Relaxed structures from a DFT study of Sn at the Σ7 (321)[-111] symmetric tilt grain boundary in bcc Mo

They can include metastable forms and reference structures, such as a clean host or a free molecule. Learned potentials proposed many of the starting structures, and made any amorphous part.

A periodic cell (Mo149Sn), relaxed in r2SCAN with the first 20 atoms held:
150
Lattice="7.2764 6.8065 0 -6.3669 6.8065 0 0 0 25.7458" pbc="T T T"
Mo -0.894 1.156 0.536
Mo -4.533 7.961 0.536
Mo -1.804 7.962 0.536
Mo 0.925 7.962 0.536
Mo 3.654 7.962 0.536
Mo -1.869 3.673 0.943
Mo 0.859 3.672 0.943
Mo 3.588 3.673 0.943
Mo -0.05 10.479 0.943
Mo 2.678 10.479 0.943
Mo 0.036 1.312 23.963
Mo -3.602 8.119 23.963
Mo -0.873 8.119 23.963
Mo 1.855 8.119 23.963
Mo 4.584 8.119 23.963
Mo -2.767 5.698 24.999
Mo -0.039 5.698 24.999
Mo 2.69 5.698 24.999
Mo 5.419 5.698 24.999
Mo 1.78 12.504 24.999
Mo -5.48 6.003 2.041
Mo -2.752 6.002 2.042
Mo -0.024 6.004 2.035
Mo 2.707 6.005 2.04
Mo 5.435 6.002 2.041
Mo -0.028 1.691 2.893
Mo -3.667 8.496 2.894
Mo -0.938 8.501 2.894
Mo 1.792 8.501 2.893
Mo 4.522 8.502 2.893
Mo -3.658 4.082 3.634
Mo -0.929 4.081 3.628
Mo 1.797 4.079 3.617
Mo -1.837 10.886 3.632
Mo 0.893 10.887 3.632
Mo -4.587 6.514 4.532
Mo -1.86 6.518 4.53
Mo 0.869 6.517 4.532
Mo 3.598 6.518 4.53
Mo 6.33 6.515 4.532
Mo -1.858 2.153 5.37
Mo 0.868 2.152 5.371
Mo -2.771 8.961 5.367
Mo -0.04 8.963 5.366
Mo 2.69 8.961 5.367
Mo -2.761 4.571 6.187
Mo -0.029 4.576 6.177
Mo 2.696 4.571 6.162
Mo -0.935 11.377 6.181
Mo 1.779 11.381 6.199
Mo -0.03 0.205 7.04
Mo -3.677 7.013 7.045
Mo -0.948 7.021 7.041
Mo 1.778 7.031 7.034
Mo 4.514 7.02 7.028
Mo -0.952 2.633 7.907
Mo 1.775 2.636 7.914
Mo -1.857 9.44 7.899
Mo 0.887 9.436 7.91
Mo 3.598 9.45 7.913
Mo 3.562 5.038 8.596
Mo -4.577 5.05 8.697
Mo 0.861 5.037 8.666
Mo -1.851 5.051 8.694
Mo -0.037 11.867 8.717
Mo -0.03 7.524 9.546
Mo 5.462 7.564 9.531
Mo -5.471 7.532 9.566
Mo -2.764 7.52 9.553
Mo 2.719 7.508 9.565
Mo -2.742 3.109 10.534
Mo -0.011 3.093 10.532
Mo 2.706 3.101 10.543
Mo -0.875 9.811 10.503
Mo 1.811 9.897 10.533
Mo -3.693 5.509 11.084
Mo -0.979 5.515 11.084
Mo 1.667 5.519 11.063
Sn 4.42 5.469 11.089
Mo 0.876 12.309 11.111
Mo -0.877 1.131 12.123
Mo -4.52 7.934 12.136
Mo -1.799 7.92 12.127
Mo 0.936 7.937 12.142
Mo 3.666 7.981 12.156
Mo 2.726 5.634 13.393
Mo -2.74 5.658 13.409
Mo -0.008 5.66 13.414
Mo 1.829 12.471 13.422
Mo 5.514 5.649 13.478
Mo -1.758 3.135 13.821
Mo 0.955 3.124 13.817
Mo 0.067 9.931 13.834
Mo 2.798 9.944 13.824
Mo -2.682 9.934 13.874
Mo -4.523 7.606 14.931
Mo -1.788 7.61 14.927
Mo 0.949 7.6 14.924
Mo 3.661 7.606 14.924
Mo 6.39 7.61 14.924
Mo -3.606 5.115 15.78
Mo -0.881 5.114 15.773
Mo 1.849 5.121 15.765
Mo 4.582 5.116 15.776
Mo 0.947 11.921 15.793
Mo 0.019 2.732 16.522
Mo 2.749 2.731 16.517
Mo -0.885 9.533 16.526
Mo 1.837 9.535 16.521
Mo 4.564 9.534 16.518
Mo -5.422 7.101 17.42
Mo -2.693 7.098 17.419
Mo 0.037 7.096 17.419
Mo 2.767 7.094 17.416
Mo 5.492 7.098 17.422
Mo -1.787 4.656 18.253
Mo 0.939 4.654 18.25
Mo 3.667 4.656 18.255
Mo 0.032 11.463 18.258
Mo 2.763 11.463 18.258
Mo -0.889 2.239 19.071
Mo 1.84 2.237 19.072
Mo -1.798 9.044 19.07
Mo 0.933 9.043 19.072
Mo 3.658 9.045 19.071
Mo -3.615 6.601 19.929
Mo -0.887 6.601 19.927
Mo 1.841 6.602 19.929
Mo 4.57 6.602 19.931
Mo 0.932 13.408 19.932
Mo -2.706 4.173 20.798
Mo 0.023 4.172 20.797
Mo 2.752 4.172 20.793
Mo -0.887 10.979 20.797
Mo 1.842 10.979 20.799
Mo 0.922 1.763 21.576
Mo -2.715 8.57 21.577
Mo 0.013 8.569 21.577
Mo 2.741 8.57 21.577
Mo 5.469 8.569 21.577
Mo -4.541 6.101 22.44
Mo -1.813 6.101 22.44
Mo 0.916 6.101 22.439
Mo 3.644 6.1 22.439
Mo 6.373 6.1 22.44
Mo -0.912 3.724 23.41
Mo 1.814 3.726 23.411
Mo -1.823 10.532 23.408
Mo 0.906 10.531 23.41
Mo 3.636 10.531 23.411

A slab (Mo149Sn), relaxed in r2SCAN with the first 20 atoms held:
150
Lattice="7.2764 6.8065 0 -6.3669 6.8065 0 0 0 37.22" pbc="T T F"
Mo 0.014 1.483 17.141
Mo -3.624 8.29 17.141
Mo -0.895 8.29 17.141
Mo 1.833 8.29 17.141
Mo 4.562 8.29 17.141
Mo -2.746 5.765 18.059
Mo -0.018 5.765 18.059
Mo 2.711 5.765 18.059
Mo 5.44 5.765 18.059
Mo 1.801 12.571 18.059
Mo -0.871 1.008 19.441
Mo -4.51 7.814 19.441
Mo -1.781 7.814 19.441
Mo 0.948 7.814 19.441
Mo 3.676 7.814 19.441
Mo -1.858 3.556 19.504
Mo 0.871 3.555 19.504
Mo 3.599 3.556 19.504
Mo -0.039 10.362 19.504
Mo 2.69 10.362 19.504
Mo -2.734 5.775 6.503
Mo -0.005 5.774 6.503
Mo 2.723 5.775 6.503
Mo 5.452 5.774 6.503
Mo 1.814 12.581 6.503
Mo -1.852 3.375 7.245
Mo 0.877 3.375 7.245
Mo 3.605 3.375 7.245
Mo -0.033 10.181 7.245
Mo 2.696 10.182 7.245
Mo -4.536 7.758 7.955
Mo -1.808 7.758 7.954
Mo 0.921 7.758 7.954
Mo 3.65 7.758 7.954
Mo 6.378 7.758 7.954
Mo -3.6 5.329 8.82
Mo -0.872 5.329 8.82
Mo 1.857 5.329 8.82
Mo 4.586 5.329 8.82
Mo 0.947 12.135 8.82
Mo -2.687 2.898 9.653
Mo 0.042 2.898 9.653
Mo 2.771 2.898 9.653
Mo -0.868 9.705 9.653
Mo 1.861 9.705 9.653
Mo -5.423 7.271 10.501
Mo -2.695 7.271 10.501
Mo 0.034 7.271 10.501
Mo 2.763 7.271 10.501
Mo 5.491 7.271 10.501
Mo -1.807 4.832 11.369
Mo 0.922 4.832 11.369
Mo 3.651 4.832 11.369
Mo 0.013 11.639 11.369
Mo 2.741 11.639 11.369
Mo -0.898 2.403 12.2
Mo 1.83 2.403 12.2
Mo -1.808 9.209 12.2
Mo 0.921 9.209 12.2
Mo 3.65 9.209 12.2
Mo -3.63 6.78 13.039
Mo -0.901 6.78 13.039
Mo 1.827 6.78 13.039
Mo 4.556 6.78 13.039
Mo 0.918 13.587 13.039
Mo -2.714 4.348 13.891
Mo 0.015 4.348 13.891
Mo 2.744 4.348 13.892
Mo -0.895 11.154 13.892
Mo 1.834 11.154 13.891
Mo 0.92 1.928 14.705
Mo -2.718 8.734 14.705
Mo 0.01 8.735 14.705
Mo 2.739 8.735 14.705
Mo 5.468 8.735 14.705
Mo -4.546 6.285 15.543
Mo -1.817 6.285 15.542
Mo 0.912 6.285 15.543
Mo 3.641 6.285 15.542
Mo 6.369 6.285 15.543
Mo -0.895 3.864 16.473
Mo 1.834 3.864 16.474
Mo -1.805 10.671 16.474
Mo 0.924 10.671 16.474
Mo 3.653 10.67 16.474
Mo -2.744 5.807 20.861
Mo -0.023 5.809 20.868
Mo 2.708 5.81 20.867
Mo 5.437 5.811 20.866
Mo 1.798 12.62 20.872
Mo 0.004 1.532 21.751
Mo -3.633 8.338 21.752
Mo -0.907 8.336 21.755
Mo 1.822 8.337 21.753
Mo 4.552 8.338 21.751
Mo -3.63 3.906 22.44
Mo -0.899 3.906 22.446
Mo 1.83 3.905 22.439
Mo -1.81 10.712 22.442
Mo 0.918 10.71 22.44
Mo -4.561 6.33 23.354
Mo -1.837 6.332 23.371
Mo 0.896 6.333 23.367
Mo 3.623 6.331 23.364
Mo 6.351 6.332 23.363
Mo -1.831 1.971 24.187
Mo 0.902 1.964 24.195
Mo -2.741 8.775 24.199
Mo -0.012 8.775 24.194
Mo 2.719 8.774 24.189
Mo -2.736 4.39 25.009
Mo -0.004 4.386 25.003
Mo 2.723 4.384 25.003
Mo -0.916 11.187 25.01
Mo 1.814 11.194 25.011
Mo -0.002 0.013 25.852
Mo -3.641 6.816 25.877
Mo -0.913 6.816 25.865
Mo 1.808 6.819 25.864
Mo 4.542 6.815 25.855
Mo -0.897 2.461 26.717
Mo 1.834 2.46 26.733
Mo -1.809 9.258 26.72
Mo 0.925 9.265 26.718
Mo 3.652 9.262 26.719
Mo -4.522 4.882 27.58
Mo -1.789 4.876 27.566
Mo 0.943 4.874 27.567
Mo 3.662 4.877 27.562
Mo 0.021 11.68 27.56
Mo -5.467 7.308 28.387
Mo -2.736 7.31 28.374
Mo -0.014 7.318 28.43
Mo 2.744 7.315 28.392
Mo 5.47 7.315 28.391
Mo -0.875 9.771 29.244
Mo -2.741 2.937 29.264
Mo -0.016 2.942 29.257
Mo 2.751 2.903 29.288
Mo 1.828 9.752 29.269
Mo -0.902 5.314 29.952
Mo -3.657 5.393 29.977
Mo 1.781 5.356 29.971
Mo 4.485 5.369 29.973
Mo 0.848 12.165 29.97
Mo 6.303 7.747 30.729
Mo -4.73 7.755 30.704
Mo 0.931 7.763 30.704
Mo 3.623 7.755 30.712
Sn -1.927 7.824 31.141

A slab (Mo150Sn), relaxed in r2SCAN with the first 20 atoms held:
151
Lattice="7.2764 6.8065 0 -6.3669 6.8065 0 0 0 37.22" pbc="T T F"
Mo 0.014 1.483 17.141
Mo -3.624 8.29 17.141
Mo -0.895 8.29 17.141
Mo 1.833 8.29 17.141
Mo 4.562 8.29 17.141
Mo -2.746 5.765 18.059
Mo -0.018 5.765 18.059
Mo 2.711 5.765 18.059
Mo 5.44 5.765 18.059
Mo 1.801 12.571 18.059
Mo -0.871 1.008 19.441
Mo -4.51 7.814 19.441
Mo -1.781 7.814 19.441
Mo 0.948 7.814 19.441
Mo 3.676 7.814 19.441
Mo -1.858 3.556 19.504
Mo 0.871 3.555 19.504
Mo 3.599 3.556 19.504
Mo -0.039 10.362 19.504
Mo 2.69 10.362 19.504
Mo -2.735 5.773 6.504
Mo -0.006 5.773 6.504
Mo 2.723 5.773 6.504
Mo 5.451 5.773 6.504
Mo 1.813 12.579 6.504
Mo -1.853 3.374 7.246
Mo 0.876 3.374 7.246
Mo 3.605 3.374 7.246
Mo -0.033 10.18 7.246
Mo 2.695 10.18 7.246
Mo -4.537 7.756 7.955
Mo -1.808 7.756 7.955
Mo 0.921 7.756 7.955
Mo 3.649 7.756 7.955
Mo 6.378 7.756 7.955
Mo -3.6 5.327 8.821
Mo -0.872 5.327 8.821
Mo 1.857 5.327 8.821
Mo 4.586 5.327 8.821
Mo 0.947 12.134 8.821
Mo -2.687 2.896 9.653
Mo 0.042 2.896 9.653
Mo 2.77 2.896 9.653
Mo -0.868 9.703 9.653
Mo 1.861 9.703 9.653
Mo -5.423 7.27 10.501
Mo -2.695 7.27 10.501
Mo 0.034 7.27 10.501
Mo 2.762 7.27 10.501
Mo 5.491 7.27 10.501
Mo -1.807 4.831 11.369
Mo 0.922 4.831 11.369
Mo 3.651 4.831 11.369
Mo 0.012 11.637 11.369
Mo 2.741 11.637 11.369
Mo -0.898 2.401 12.2
Mo 1.83 2.401 12.2
Mo -1.808 9.208 12.2
Mo 0.921 9.208 12.2
Mo 3.649 9.208 12.2
Mo -3.63 6.779 13.039
Mo -0.901 6.779 13.039
Mo 1.827 6.779 13.039
Mo 4.556 6.779 13.039
Mo 0.918 13.586 13.039
Mo -2.714 4.347 13.892
Mo 0.015 4.347 13.892
Mo 2.744 4.347 13.892
Mo -0.895 11.153 13.892
Mo 1.834 11.153 13.892
Mo 0.92 1.927 14.705
Mo -2.718 8.734 14.705
Mo 0.011 8.734 14.705
Mo 2.739 8.734 14.705
Mo 5.468 8.734 14.705
Mo -4.545 6.285 15.542
Mo -1.817 6.285 15.543
Mo 0.912 6.285 15.543
Mo 3.64 6.285 15.543
Mo 6.369 6.285 15.542
Mo -0.895 3.864 16.474
Mo 1.834 3.864 16.473
Mo -1.804 10.671 16.474
Mo 0.924 10.671 16.473
Mo 3.653 10.671 16.474
Mo -2.754 5.81 20.866
Mo -0.025 5.809 20.867
Mo 2.704 5.81 20.868
Mo 5.433 5.809 20.867
Mo 1.792 12.615 20.867
Mo 0 1.53 21.752
Mo -3.636 8.336 21.752
Mo -0.907 8.336 21.752
Mo 1.819 8.336 21.753
Mo 4.548 8.336 21.751
Mo -3.635 3.905 22.434
Mo -0.906 3.905 22.439
Mo 1.823 3.905 22.442
Mo -1.815 10.711 22.44
Mo 0.914 10.711 22.439
Mo -4.568 6.331 23.365
Mo -1.839 6.329 23.366
Mo 0.889 6.33 23.366
Mo 3.616 6.328 23.364
Mo 6.346 6.329 23.366
Mo -1.838 1.97 24.188
Mo 0.897 1.969 24.186
Mo -2.743 8.775 24.19
Mo -0.019 8.775 24.194
Mo 2.709 8.773 24.19
Mo -2.743 4.389 25.003
Mo -0.009 4.386 25.009
Mo 2.719 4.382 25.01
Mo -0.921 11.19 25.008
Mo 1.808 11.19 25.005
Mo -3.65 6.82 25.858
Mo -0.926 6.816 25.861
Mo 1.802 6.815 25.868
Mo 4.534 6.81 25.864
Mo 7.265 6.817 25.86
Mo -0.908 2.445 26.703
Mo 1.831 2.448 26.723
Mo -1.817 9.261 26.734
Mo 0.907 9.261 26.723
Mo 3.638 9.259 26.72
Mo -4.536 4.882 27.564
Mo -1.804 4.884 27.562
Mo 0.928 4.878 27.56
Mo 3.647 4.878 27.575
Mo 0.014 11.69 27.572
Mo -5.444 7.302 28.395
Mo -2.711 7.301 28.408
Mo 0.01 7.311 28.418
Mo 2.744 7.328 28.388
Mo 5.458 7.307 28.391
Mo -0.055 2.907 29.175
Mo 4.511 9.738 29.242
Mo 2.73 2.93 29.325
Mo -0.933 9.747 29.279
Mo 1.784 9.739 29.269
Mo -3.679 5.319 29.975
Mo -0.964 5.335 30.024
Mo 1.776 5.382 30.012
Mo 4.502 5.376 29.99
Mo 0.838 12.187 29.988
Mo -4.557 7.725 30.739
Mo -1.865 7.738 30.739
Mo 0.865 7.765 30.721
Mo 3.631 7.775 30.704
Mo -0.93 1.005 30.757
Sn 0.898 3.395 31.794

A slab (Mo149Sn), relaxed in r2SCAN with the first 20 atoms held:
150
Lattice="7.2764 6.8065 0 -6.3669 6.8065 0 0 0 37.22" pbc="T T F"
Mo 0.014 1.483 17.141
Mo -3.624 8.29 17.141
Mo -0.895 8.29 17.141
Mo 1.833 8.29 17.141
Mo 4.562 8.29 17.141
Mo -2.746 5.765 18.059
Mo -0.018 5.765 18.059
Mo 2.711 5.765 18.059
Mo 5.44 5.765 18.059
Mo 1.801 12.571 18.059
Mo -0.871 1.008 19.441
Mo -4.51 7.814 19.441
Mo -1.781 7.814 19.441
Mo 0.948 7.814 19.441
Mo 3.676 7.814 19.441
Mo -1.858 3.556 19.504
Mo 0.871 3.555 19.504
Mo 3.599 3.556 19.504
Mo -0.039 10.362 19.504
Mo 2.69 10.362 19.504
Mo -2.735 5.773 6.503
Mo -0.006 5.773 6.503
Mo 2.723 5.773 6.503
Mo 5.451 5.773 6.504
Mo 1.813 12.58 6.503
Mo -1.853 3.374 7.246
Mo 0.876 3.374 7.246
Mo 3.605 3.374 7.246
Mo -0.034 10.18 7.245
Mo 2.695 10.18 7.246
Mo -4.537 7.756 7.955
Mo -1.808 7.756 7.955
Mo 0.92 7.756 7.955
Mo 3.649 7.756 7.955
Mo 6.377 7.756 7.955
Mo -3.601 5.327 8.821
Mo -0.872 5.327 8.82
Mo 1.856 5.327 8.82
Mo 4.585 5.327 8.821
Mo 0.947 12.134 8.82
Mo -2.687 2.897 9.653
Mo 0.041 2.897 9.653
Mo 2.77 2.896 9.653
Mo -0.868 9.703 9.653
Mo 1.86 9.703 9.653
Mo -5.424 7.27 10.501
Mo -2.695 7.27 10.501
Mo 0.034 7.27 10.501
Mo 2.762 7.27 10.501
Mo 5.491 7.27 10.501
Mo -1.807 4.831 11.369
Mo 0.922 4.831 11.369
Mo 3.65 4.831 11.369
Mo 0.012 11.637 11.369
Mo 2.741 11.637 11.369
Mo -0.899 2.402 12.2
Mo 1.83 2.401 12.2
Mo -1.808 9.208 12.2
Mo 0.92 9.208 12.2
Mo 3.649 9.208 12.2
Mo -3.63 6.779 13.039
Mo -0.902 6.779 13.039
Mo 1.827 6.779 13.039
Mo 4.556 6.779 13.039
Mo 0.918 13.586 13.039
Mo -2.714 4.347 13.892
Mo 0.015 4.347 13.892
Mo 2.743 4.347 13.891
Mo -0.895 11.153 13.892
Mo 1.834 11.153 13.892
Mo 0.92 1.927 14.705
Mo -2.718 8.734 14.705
Mo 0.011 8.733 14.705
Mo 2.739 8.733 14.705
Mo 5.468 8.734 14.705
Mo -4.545 6.285 15.543
Mo -1.817 6.285 15.542
Mo 0.912 6.284 15.542
Mo 3.64 6.285 15.542
Mo 6.369 6.285 15.542
Mo -0.895 3.863 16.473
Mo 1.833 3.864 16.474
Mo -1.804 10.67 16.473
Mo 0.924 10.671 16.473
Mo 3.653 10.67 16.474
Mo -2.749 5.811 20.866
Mo -0.025 5.812 20.864
Mo 2.707 5.81 20.864
Mo 5.435 5.81 20.866
Mo 1.798 12.618 20.866
Mo 0.005 1.53 21.752
Mo -3.635 8.338 21.754
Mo -0.906 8.338 21.752
Mo 1.823 8.339 21.75
Mo 4.554 8.338 21.751
Mo -3.628 3.908 22.439
Mo -0.899 3.907 22.437
Mo 1.826 3.907 22.426
Mo -1.815 10.715 22.445
Mo 0.92 10.715 22.439
Mo -4.56 6.332 23.366
Mo -1.833 6.335 23.364
Mo 0.9 6.33 23.368
Mo 3.623 6.335 23.367
Mo 6.354 6.333 23.366
Mo -1.83 1.972 24.192
Mo 0.897 1.978 24.195
Mo -2.741 8.785 24.194
Mo -0.01 8.782 24.186
Mo 2.72 8.78 24.186
Mo -2.722 4.384 25.003
Mo 0.002 4.392 25.006
Mo 2.73 4.393 25.02
Mo -0.912 11.196 25.001
Mo 1.811 11.197 25.01
Mo -0.01 0.018 25.857
Mo -3.645 6.821 25.857
Mo -0.917 6.825 25.858
Mo 1.812 6.827 25.858
Mo 4.538 6.822 25.855
Mo -0.897 2.449 26.729
Mo 1.829 2.459 26.735
Mo -1.805 9.265 26.716
Mo 0.929 9.258 26.704
Mo 3.655 9.266 26.716
Mo -4.517 4.885 27.546
Mo 3.661 4.877 27.54
Mo -1.797 4.884 27.568
Mo 0.926 4.884 27.564
Mo 0.003 11.698 27.57
Mo -5.432 7.326 28.399
Mo -2.711 7.313 28.4
Mo 0.02 7.322 28.385
Mo 2.764 7.301 28.402
Mo 5.473 7.312 28.41
Mo -0.89 9.707 29.232
Mo -0.012 2.938 29.284
Mo -2.741 2.958 29.268
Mo 2.735 2.966 29.271
Mo 1.821 9.745 29.252
Mo 0.941 12.153 29.942
Mo -3.697 5.362 29.994
Mo -0.957 5.37 29.984
Mo 1.697 5.401 29.969
Sn 4.493 5.194 30.504
Mo -1.836 7.735 30.705
Mo 6.299 7.721 30.7
Mo -4.585 7.76 30.704
Mo 0.885 7.804 30.732
Mo 3.527 7.853 30.719

A slab (Mo149Sn), relaxed in r2SCAN with the first 20 atoms held:
150
Lattice="7.2764 6.8065 0 -6.3669 6.8065 0 0 0 37.22" pbc="T T F"
Mo 0.014 1.483 17.141
Mo -3.624 8.29 17.141
Mo -0.895 8.29 17.141
Mo 1.833 8.29 17.141
Mo 4.562 8.29 17.141
Mo -2.746 5.765 18.059
Mo -0.018 5.765 18.059
Mo 2.711 5.765 18.059
Mo 5.44 5.765 18.059
Mo 1.801 12.571 18.059
Mo -0.871 1.008 19.441
Mo -4.51 7.814 19.441
Mo -1.781 7.814 19.441
Mo 0.948 7.814 19.441
Mo 3.676 7.814 19.441
Mo -1.858 3.556 19.504
Mo 0.871 3.555 19.504
Mo 3.599 3.556 19.504
Mo -0.039 10.362 19.504
Mo 2.69 10.362 19.504
Mo 5.41 5.733 6.522
Mo -2.72 5.75 6.517
Mo -0.001 5.815 6.489
Mo 2.642 5.864 6.503
Mo 1.807 12.578 6.519
Sn -2.763 10.01 6.715
Mo -1.844 3.382 7.237
Mo 0.808 3.417 7.249
Mo 2.691 10.179 7.224
Mo 0.052 10.163 7.279
Mo 6.371 7.756 7.94
Mo -1.782 7.718 7.994
Mo -4.525 7.784 7.952
Mo 0.927 7.757 7.973
Mo 3.642 7.776 7.957
Mo -3.599 5.323 8.822
Mo -0.871 5.333 8.839
Mo 1.872 5.313 8.821
Mo 4.583 5.322 8.813
Mo 0.956 12.142 8.821
Mo -2.689 2.899 9.652
Mo 0.034 2.899 9.658
Mo 2.767 2.893 9.681
Mo -0.888 9.714 9.65
Mo 1.87 9.707 9.675
Mo -5.428 7.272 10.487
Mo -2.695 7.272 10.507
Mo 0.038 7.266 10.518
Mo 2.764 7.273 10.507
Mo 5.489 7.262 10.494
Mo -1.808 4.836 11.37
Mo 0.921 4.838 11.371
Mo 3.647 4.834 11.373
Mo 0.01 11.641 11.37
Mo 2.74 11.639 11.371
Mo -0.893 2.406 12.198
Mo 1.836 2.408 12.186
Mo -1.806 9.211 12.205
Mo 0.917 9.211 12.197
Mo 3.661 9.204 12.203
Mo -3.631 6.785 13.036
Mo -0.9 6.781 13.043
Mo 1.829 6.781 13.044
Mo 4.557 6.778 13.037
Mo 0.917 13.592 13.034
Mo -2.715 4.349 13.893
Mo 0.018 4.342 13.889
Mo 2.743 4.349 13.891
Mo -0.894 11.155 13.891
Mo 1.836 11.152 13.891
Mo 0.918 1.927 14.714
Mo -2.721 8.735 14.699
Mo 0.011 8.735 14.705
Mo 2.74 8.735 14.706
Mo 5.468 8.733 14.706
Mo -4.547 6.284 15.541
Mo -1.817 6.284 15.541
Mo 0.911 6.285 15.544
Mo 3.64 6.283 15.543
Mo 6.369 6.283 15.543
Mo -0.897 3.864 16.476
Mo 1.832 3.863 16.474
Mo -1.805 10.669 16.474
Mo 0.924 10.671 16.473
Mo 3.653 10.669 16.474
Mo -2.749 5.811 20.866
Mo -0.019 5.811 20.867
Mo 2.71 5.81 20.866
Mo 5.439 5.81 20.865
Mo 1.8 12.616 20.867
Mo 0.005 1.531 21.751
Mo -3.632 8.338 21.753
Mo -0.903 8.337 21.752
Mo 1.826 8.338 21.752
Mo 4.555 8.337 21.752
Mo -3.627 3.906 22.439
Mo -0.899 3.907 22.439
Mo 1.83 3.907 22.44
Mo -1.808 10.713 22.44
Mo 0.921 10.713 22.44
Mo -4.561 6.332 23.366
Mo -1.832 6.332 23.366
Mo 0.897 6.332 23.366
Mo 3.626 6.332 23.366
Mo 6.354 6.332 23.366
Mo -1.829 1.971 24.19
Mo 0.899 1.971 24.19
Mo -2.739 8.778 24.19
Mo -0.01 8.777 24.19
Mo 2.719 8.778 24.19
Mo -2.732 4.386 25.006
Mo -0.004 4.386 25.005
Mo 2.725 4.386 25.006
Mo -0.913 11.192 25.006
Mo 1.816 11.192 25.005
Mo -0.006 0.012 25.859
Mo -3.644 6.818 25.859
Mo -0.916 6.818 25.859
Mo 1.813 6.818 25.859
Mo 4.542 6.818 25.859
Mo -0.894 2.454 26.722
Mo 1.835 2.454 26.721
Mo -1.804 9.261 26.721
Mo 0.925 9.26 26.721
Mo 3.654 9.26 26.721
Mo -4.523 4.879 27.568
Mo -1.794 4.879 27.568
Mo 0.934 4.879 27.568
Mo 3.663 4.879 27.568
Mo 0.025 11.686 27.568
Mo -5.439 7.315 28.402
Mo -2.71 7.314 28.402
Mo 0.019 7.314 28.402
Mo 2.747 7.314 28.402
Mo 5.476 7.314 28.402
Mo -2.734 2.934 29.27
Mo -0.005 2.934 29.27
Mo 2.724 2.934 29.27
Mo -0.914 9.741 29.27
Mo 1.814 9.741 29.27
Mo -3.693 5.359 29.974
Mo -0.965 5.359 29.974
Mo 1.764 5.359 29.975
Mo 4.493 5.359 29.974
Mo 0.854 12.166 29.974
Mo -4.575 7.757 30.719
Mo -1.846 7.757 30.718
Mo 0.883 7.757 30.718
Mo 3.611 7.757 30.719
Mo 6.34 7.757 30.718
